Relaxed surfaces of La3Pt2 (R-3)

Miller indices refer to the conventional cell with roughly a = 9.1 Å, c = 17.4 Å. A slab's termination, or an adsorbate's site, needn't be the most stable one. Unless it was free, the lattice is the bulk crystal's, which may come from another functional.

A (10-11) slab (18 La and 12 Pt atoms), relaxed in r2SCAN:
30
Lattice="7.8457 0 0 -2.5385 7.4237 0 0 0 28.7596" pbc="T T F"
La 3.941 0.045 8.035
Pt 6.057 2 8.098
La 3.864 3.928 8.5
La 5.298 7.355 9.271
La 0.033 3.909 9.589
Pt 2.371 1.764 9.768
Pt 2.483 5.968 10.204
La 5.339 1.724 10.951
Pt 5.448 4.912 10.995
La 0.081 7.04 11.901
Pt 0.342 1.777 12
La 2.686 3.654 12.197
La 4.238 6.841 13.177
La 6.486 3.755 13.65
Pt 4.348 1.306 13.787
Pt 3.728 4.138 14.973
La 1.59 1.689 15.11
La 1.3 6.027 15.582
La 5.39 1.79 16.563
Pt -0.112 3.668 16.76
La 5.457 5.828 16.859
Pt 2.628 0.532 17.765
La 2.737 3.72 17.808
Pt 3.054 6.9 18.556
Pt 5.705 3.68 18.991
La 0.198 1.535 19.17
La 0.239 5.513 19.489
La 4.212 1.516 20.26
Pt 2.02 3.444 20.661
La 4.135 5.4 20.725

A (11-20) slab (54 La and 36 Pt atoms), relaxed in r2SCAN with the first 36 atoms held:
90
Lattice="12.0347 0 0 3.6101 15.2705 0 0 0 29.3286" pbc="T T F"
La 8.595 0.781 12.383
La 6.92 3.818 12.383
La 5.245 6.854 12.383
La 10.4 8.417 12.383
La 8.725 11.453 12.383
La 7.05 14.489 12.383
Pt 5.532 1.159 13.346
Pt 7.337 8.795 13.346
La 3.489 3.427 13.451
La 5.294 11.062 13.451
La 11.987 1.476 13.647
La 13.792 9.111 13.647
Pt 9.545 3.373 14.066
Pt 11.35 11.009 14.066
Pt 2.969 6.385 14.299
Pt 4.774 14.02 14.299
La 8.493 6.187 14.614
La 10.298 13.823 14.614
La 12.267 5.266 14.715
La 14.072 12.901 14.715
Pt 5.756 5.068 15.029
Pt 7.561 12.703 15.029
Pt 9.409 0.444 15.263
Pt 11.214 8.08 15.263
La 6.968 2.342 15.682
La 8.773 9.977 15.682
La 3.431 0.391 15.877
La 5.236 8.026 15.877
Pt 1.388 2.658 15.982
Pt 3.193 10.294 15.982
La 0 0 16.946
La 10.36 3.036 16.946
La 3.48 4.599 16.946
La 1.805 7.635 16.946
La 12.165 10.672 16.946
La 5.285 12.234 16.946
La 10.227 2.862 7.842
La 12.117 10.595 7.961
La 4.045 14.358 8.023
La 12.185 14.8 8.915
La 10.5 7.216 9.039
Pt 12.013 4.753 9.062
La 6.647 5.176 9.133
Pt 13.979 12.524 9.053
La 8.452 12.837 9.09
Pt 6.334 14.948 9.59
Pt 4.766 7.537 9.657
Pt 8.118 2.523 9.76
Pt 9.941 10.211 9.775
Pt 10.952 0.996 9.908
La 3.432 10.139 9.949
La 1.566 2.369 9.974
La 5.318 1.471 10.103
La 7.159 9.161 10.143
Pt 12.694 8.935 10.41
La 2.056 6.352 10.542
Pt 4.321 4.226 10.725
Pt 6.095 12.001 10.701
Pt 8.33 6.492 11.193
Pt 10.082 14.164 11.212
La 10.273 4.197 11.273
La 3.601 13.803 11.305
La 12.119 11.869 11.359
La 8.734 12.921 18.024
La 12.25 14.854 17.97
Pt 12.43 4.961 18.135
La 10.486 7.256 18.055
Pt 14.288 12.559 18.117
Pt 4.404 7.227 18.603
Pt 6.24 14.722 18.627
La 6.669 5.101 18.787
Pt 8.066 2.518 18.919
La 1.566 2.292 19.186
La 3.407 9.982 19.226
La 5.293 1.314 19.379
La 7.159 9.084 19.354
Pt 9.808 10.457 19.42
Pt 10.819 1.242 19.553
Pt 12.641 8.93 19.569
Pt 3.959 3.916 19.671
Pt 6.001 11.776 19.739
La 2.078 6.277 20.196
La 3.883 13.886 20.239
La 10.26 4.237 20.29
Pt 8.747 6.7 20.267
Pt 10.39 14.199 20.276
La 12.184 11.923 20.413
La 8.29 12.366 21.306
La 8.643 0.858 21.367
La 10.533 8.591 21.486

A (0001) slab (18 La and 12 Pt atoms), relaxed in r2SCAN:
30
Lattice="9.1257 0 0 -4.5629 7.9031 0 0 0 26.1446" pbc="T T F"
La 0 0 7.756
Pt -1.057 2.482 8.687
Pt 2.943 5.747 8.687
Pt -1.885 7.578 8.687
La 5.688 0.528 9.022
La 2.176 2.713 9.022
La 5.825 4.662 9.022
La 0 5.269 9.741
La -1.041 2.078 11.516
La 3.283 5.963 11.516
La -2.243 7.765 11.516
Pt 1.718 3.209 11.789
Pt -2.643 4.811 11.789
Pt 0.925 7.787 11.789
La 4.563 2.634 12.687
La 0 5.269 13.457
Pt 3.638 0.116 14.356
Pt 7.206 3.092 14.356
Pt 2.845 4.695 14.356
La 6.806 0.138 14.628
La 1.28 1.94 14.628
La 5.603 5.825 14.628
La 4.563 2.634 16.404
La -1.262 3.241 17.123
La 2.387 5.19 17.123
La -1.125 7.375 17.123
Pt 6.448 0.325 17.458
Pt 1.62 2.157 17.458
Pt 5.62 5.422 17.458
La 0 0 18.389

A (21-31) slab (36 La and 24 Pt atoms), relaxed in r2SCAN:
60
Lattice="7.8457 0 0 -0.2304 18.1507 0 0 0 25.9662" pbc="T T F"
La 7.665 2.113 7.923
La 2.43 11.783 8.012
Pt 7.743 5.113 8.145
Pt 4.587 13.531 8.228
La 6.361 15.976 8.152
Pt 3.921 9.317 8.334
La 2.728 4.298 8.402
La 1.404 7.686 8.419
La 6.269 11.05 8.82
La 3.715 0.922 8.87
La 5.239 6.72 9.06
La 2.379 15.388 9.124
Pt 0.024 13.582 9.161
Pt 5.48 3.341 9.358
Pt 0.637 17.877 9.391
Pt 1.645 2.36 10.53
Pt 4.722 16.853 10.54
Pt 2.428 6.639 10.795
La -0.005 4.809 10.966
La 5.008 13.616 11.065
La 3.694 9.473 11.215
La 6.645 1.153 11.336
La 7.55 15.942 11.462
La 0.926 12.487 11.683
La 3.977 4.073 11.795
La 7.701 8.64 11.934
Pt 5.288 6.883 12.065
Pt 6.077 11.052 12.094
Pt 2.663 14.942 12.23
La 2.357 18.065 12.156
Pt 2.183 9.957 13.736
La 2.489 6.833 13.81
Pt 6.615 13.846 13.872
Pt 7.404 18.015 13.902
La 4.992 16.258 14.032
La 1.1 2.675 14.171
La 3.92 12.411 14.283
La 5.142 8.956 14.505
La 6.278 5.595 14.631
La 1.153 15.425 14.751
La 7.684 11.283 14.901
La 5.082 1.939 15.001
Pt 2.649 0.109 15.172
Pt 3.432 4.387 15.436
Pt 0.124 8.045 15.426
Pt 7.442 3.407 16.609
Pt 4.209 7.021 16.575
La 2.467 9.511 16.843
Pt 4.822 11.316 16.805
La 7.683 0.028 16.906
La 1.362 5.825 17.096
La 6.423 13.848 17.146
La 3.442 17.212 17.548
La 2.349 2.45 17.564
Pt 0.926 15.582 17.632
Pt 0.26 11.367 17.738
Pt 5.18 1.634 17.821
La 6.332 8.922 17.814
La 5.258 4.635 18.043
La 2.416 13.116 17.954
